Relaxed point defects in CdBe2Se3 (Fdd2)

Each is one defect in a periodic cell, named by the atoms that it adds and removes. Nearby atoms may have rearranged, and its site needn't be the most stable one. Unless it was free, the lattice is the bulk crystal's, which may come from another functional.

One interstitial Na atom (Be24Cd12NaSe36, charge -1), relaxed in r2SCAN:
73
Lattice="0 0 -10.769 0 11.6902 -5.3845 11.7266 0 -5.3845" pbc="T T T"
Cd 9.731 9.846 -18.8
Se 9.99 7.538 -17.6
Se 5.933 11.369 -17.336
Be 11.642 11.677 -16.397
Cd 7.841 7.729 -16.136
Be 7.833 11.679 -16.121
Se 11.43 9.775 -15.346
Se 8.014 1.97 -14.96
Se 3.713 9.777 -14.995
Se 11.509 1.754 -14.867
Se 0.216 9.907 -14.771
Se 8.107 9.939 -14.779
Se 7.827 5.564 -14.656
Se 4.001 6.159 -14.65
Be 9.772 2.038 -13.536
Be 2.027 5.86 -13.478
Be 9.797 5.865 -13.46
Be 1.989 9.698 -13.497
Cd 5.851 9.861 -13.498
Cd 5.914 1.823 -13.421
Be 5.908 5.864 -13.44
Be 9.977 9.712 -13.404
Se 10.03 3.938 -12.287
Se 1.786 7.756 -12.317
Se 2.22 3.999 -12.235
Se 5.683 4.087 -12.152
Se 9.544 7.712 -12.213
Se 6.059 7.632 -12.134
Se 9.678 0.383 -12.043
Se 2.06 11.406 -12.026
Se 2.04 0.462 -11.907
Se 9.72 11.434 -11.911
Be 0.018 7.82 -10.912
Be 3.962 0.027 -10.798
Be 3.98 3.878 -10.775
Cd 7.893 4.02 -10.795
Be 7.801 7.83 -10.797
Be 4.052 11.657 -10.773
Cd 0.058 4.034 -10.733
Cd 3.856 7.727 -10.714
Se 4.205 1.942 -9.571
Se 7.619 9.781 -9.574
Se 7.639 1.784 -9.465
Se 4.124 9.926 -9.399
Se 3.926 5.541 -9.27
Se 7.848 6.146 -9.284
Se 0.061 6.204 -9.273
Na 1.872 11.246 -9.129
Cd 2.017 1.83 -8.163
Cd 9.835 1.814 -8.071
Be 5.923 2.021 -8.096
Be 2.001 5.827 -8.056
Be 9.767 5.788 -8.099
Be 5.895 5.857 -8.081
Be 5.874 9.705 -8.125
Cd 0.665 9.639 -7.202
Se 6.116 3.947 -6.882
Se 5.715 7.771 -6.884
Se 1.76 4.029 -6.792
Se 9.584 4.055 -6.757
Se 2.29 7.516 -6.745
Se 5.881 0.328 -6.602
Be 7.795 0.043 -5.372
Be 0.045 3.823 -5.426
Be 7.846 3.887 -5.406
Cd 3.959 4.059 -5.421
Be 3.969 7.815 -5.422
Be 0.016 11.626 -5.436
Cd 0.015 7.58 -5.321
Se 0.234 1.891 -4.214
Se 3.739 1.803 -4.095
Se 0.012 5.449 -3.863
Be 2.046 2.104 -2.649

One interstitial Na atom (Be24Cd12NaSe36, atomic moments summing to 0.5 μB), relaxed in r2SCAN:
73
Lattice="0 0 -10.769 0 11.6902 -5.3845 11.7266 0 -5.3845" pbc="T T T"
Cd 9.731 9.843 -18.831
Se 10.004 7.576 -17.56
Se 5.918 11.366 -17.356
Be 3.963 7.827 -16.179
Cd 7.815 7.686 -16.15
Be 7.811 11.688 -16.138
Se 11.448 9.777 -15.146
Se 8.042 1.939 -14.969
Se 3.701 9.774 -14.989
Se 11.521 1.781 -14.834
Se 0.219 9.915 -14.811
Se 8.032 9.929 -14.822
Se 7.826 5.541 -14.657
Se 3.991 6.167 -14.646
Be 9.779 2.03 -13.512
Be 2.016 5.868 -13.473
Be 9.799 5.857 -13.479
Be 1.975 9.687 -13.498
Be 9.8 9.699 -13.495
Cd 5.818 9.843 -13.466
Cd 5.931 1.824 -13.44
Be 5.907 5.853 -13.445
Se 10.024 3.944 -12.281
Se 9.568 7.747 -12.255
Se 1.774 7.765 -12.287
Se 2.221 3.988 -12.244
Se 5.683 4.078 -12.156
Se 6.079 7.613 -12.134
Se 9.694 0.35 -12.02
Se 2.03 11.384 -12.012
Se 9.796 11.398 -11.963
Be 11.628 0.011 -10.939
Be 0.013 0.015 -10.755
Be 3.962 0.008 -10.79
Be 3.979 3.865 -10.78
Cd 0.06 4.032 -10.759
Cd 7.887 4.036 -10.783
Be 0.02 7.816 -10.849
Be 7.818 7.842 -10.798
Be 4.078 11.651 -10.778
Cd 11.724 7.573 -10.715
Cd 3.873 7.713 -10.721
Se 4.185 1.924 -9.578
Se 7.622 9.783 -9.591
Se 7.636 1.784 -9.473
Se 4.122 9.916 -9.408
Se 3.924 5.531 -9.276
Se 0.063 6.181 -9.274
Se 7.87 6.164 -9.281
Na 1.929 11.323 -9.185
Cd 2.03 1.831 -8.121
Cd 9.822 1.83 -8.075
Be 5.919 2.014 -8.109
Be 1.995 5.816 -8.08
Be 9.78 5.818 -8.079
Be 5.895 5.857 -8.09
Be 5.868 9.697 -8.133
Cd 0.837 9.659 -7.214
Se 6.119 3.942 -6.895
Se 5.695 7.767 -6.889
Se 1.761 4.044 -6.784
Se 9.58 4.068 -6.759
Se 2.267 7.516 -6.747
Se 5.905 0.323 -6.609
Be 7.835 0.018 -5.39
Be 0.04 3.845 -5.43
Be 7.847 3.867 -5.408
Cd 3.971 4.066 -5.42
Se 0.228 1.91 -4.214
Se 3.745 1.804 -4.096
Se 0.009 5.469 -3.856
Be 2.026 2.115 -2.676
Se 1.992 0.422 -1.149

One interstitial Na atom (Be48Cd24NaSe72, charge +1), relaxed in r2SCAN:
145
Lattice="-7.8177 -11.6902 5.3845 -7.8177 11.6902 -5.3845 3.9089 -11.6902 -10.769" pbc="T T T"
Se -3.689 -1.751 -14.842
Cd -5.904 -1.82 -13.479
Se -1.793 -7.776 -12.276
Se -2.183 -3.961 -12.273
Se -6.023 -7.627 -12.217
Se -5.64 -4.075 -12.168
Se -5.88 0.319 -11.977
Be -7.661 -7.801 -10.856
Be -11.708 -11.666 -10.758
Be -3.914 -11.69 -10.759
Be -0.059 -7.845 -10.797
Cd -7.861 -3.977 -10.818
Be -3.925 -3.864 -10.794
Be -7.814 0.005 -10.767
Cd -3.884 -7.676 -10.736
Be -3.952 -0.031 -10.737
Se -8.048 -13.607 -9.574
Se -0.229 -13.606 -9.581
Se 0.23 -9.772 -9.59
Se -4.149 -1.944 -9.554
Se -3.688 1.903 -9.579
Se -3.7 -13.462 -9.463
Se -11.9 -9.85 -9.478
Se -7.63 -9.761 -9.544
Na -9.84 -7.889 -9.474
Se -7.603 -1.765 -9.457
Se -8.032 1.768 -9.465
Se -4.138 -9.93 -9.442
Se -0.022 -6.173 -9.276
Se -7.776 -6.095 -9.277
Se -3.872 -5.528 -9.263
Be -9.788 -13.733 -8.105
Be -1.972 -13.67 -8.111
Cd -5.906 -13.523 -8.081
Cd -1.909 -9.87 -8.084
Be -5.854 -9.699 -8.077
Be 1.98 -9.685 -8.112
Be -1.946 -5.853 -8.062
Be -5.815 -5.832 -8.053
Be -5.886 -2.001 -8.085
Cd -9.819 -1.795 -8.098
Cd -1.998 -1.831 -8.07
Cd -5.828 1.818 -8.079
Be -5.873 5.843 -8.076
Be -9.742 -5.748 -7.974
Cd -9.747 -10.086 -7.875
Se -1.742 -19.437 -6.9
Se -6.287 -19.339 -6.945
Se -2.189 -15.615 -6.907
Se -5.628 -7.763 -6.877
Se 2.185 -7.768 -6.881
Se -6.085 -3.928 -6.864
Se -5.657 -15.784 -6.774
Se -2.16 -7.622 -6.763
Se -1.734 -4.084 -6.765
Se -6.082 4.074 -6.778
Se -9.951 -7.627 -6.725
Se -9.567 -4.017 -6.723
Se -1.925 -12.008 -6.579
Se -5.889 -11.384 -6.57
Se -5.846 -0.323 -6.581
Se -9.8 0.326 -6.582
Se -1.981 0.314 -6.578
Se -9.748 -12.157 -6.465
Cd -4.145 -19.292 -5.693
Cd -7.86 -15.723 -5.39
Be -3.918 -15.555 -5.425
Be -3.903 -11.704 -5.396
Be -11.725 -7.842 -5.394
Be -3.884 -7.843 -5.402
Cd 0.046 -7.669 -5.384
Cd -11.79 -4.02 -5.358
Cd -3.938 -4.023 -5.376
Be -0.008 -3.862 -5.412
Be -7.816 -3.842 -5.379
Be -7.822 -0.007 -5.403
Be -3.92 -0.013 -5.39
Be -7.81 3.854 -5.426
Cd -3.874 4.022 -5.401
Cd -7.86 7.692 -5.404
Be -7.778 -11.724 -5.332
Cd -7.732 -7.68 -5.341
Se -4.134 -13.631 -4.203
Se -3.685 -9.786 -4.201
Se -8.044 -1.909 -4.177
Se -0.228 -1.92 -4.202
Se -7.599 1.912 -4.215
Se -8.029 -9.94 -4.064
Se -11.513 -1.761 -4.07
Se -3.692 -1.768 -4.071
Se -11.946 1.775 -4.086
Se -4.16 1.761 -4.105
Se -7.59 -13.493 -4.045
Se -3.861 -17.273 -3.923
Se -11.751 -6.169 -3.879
Se -3.931 -6.168 -3.884
Se -7.793 -5.525 -3.875
Se 0.022 -5.528 -3.891
Se -7.847 5.538 -3.916
Cd -1.934 1.731 -2.777
Be -5.862 -17.56 -2.702
Be -5.859 -13.704 -2.704
Cd -5.816 -9.877 -2.691
Be -9.764 -9.708 -2.714
Be -1.944 -9.698 -2.725
Be -9.774 -5.851 -2.699
Be -5.858 -5.847 -2.683
Be -1.954 -5.849 -2.706
Be -9.792 -1.991 -2.708
Be -1.964 -1.994 -2.715
Cd -13.728 -1.808 -2.708
Cd -5.901 -1.822 -2.692
Cd -9.73 1.777 -2.728
Be -5.874 1.98 -2.726
Be -5.888 5.829 -2.717
Be -9.765 5.864 -2.723
Se -6.078 -15.643 -1.51
Se -9.55 -7.769 -1.505
Se -1.732 -7.765 -1.511
Se -10.007 -3.93 -1.509
Se -2.183 -3.929 -1.512
Se -6.082 -7.62 -1.388
Se -13.476 -4.063 -1.405
Se -5.648 -4.076 -1.385
Se -5.833 -12.021 -1.194
Se -9.759 -0.317 -1.177
Se -1.917 -0.317 -1.179
Se -13.7 0.322 -1.199
Se -5.894 0.322 -1.19
Be -7.815 -11.703 -0.022
Be -3.909 -11.691 0.001
Be -7.81 -7.838 -0.035
Cd -3.869 -7.662 -0.02
Cd -7.864 -4.02 -0.018
Be -11.757 -3.841 -0.049
Be -3.921 -3.848 -0.035
Be -11.739 -0.002 -0.007
Be -3.913 -0.002 -0.013
Se -7.587 -9.778 1.176
Se -7.856 -6.163 1.489
Se -11.739 -5.51 1.462
Se -3.889 -5.522 1.485
Be -9.817 -5.813 2.634
Be -5.849 -9.713 2.654
Be -5.866 -5.824 2.653
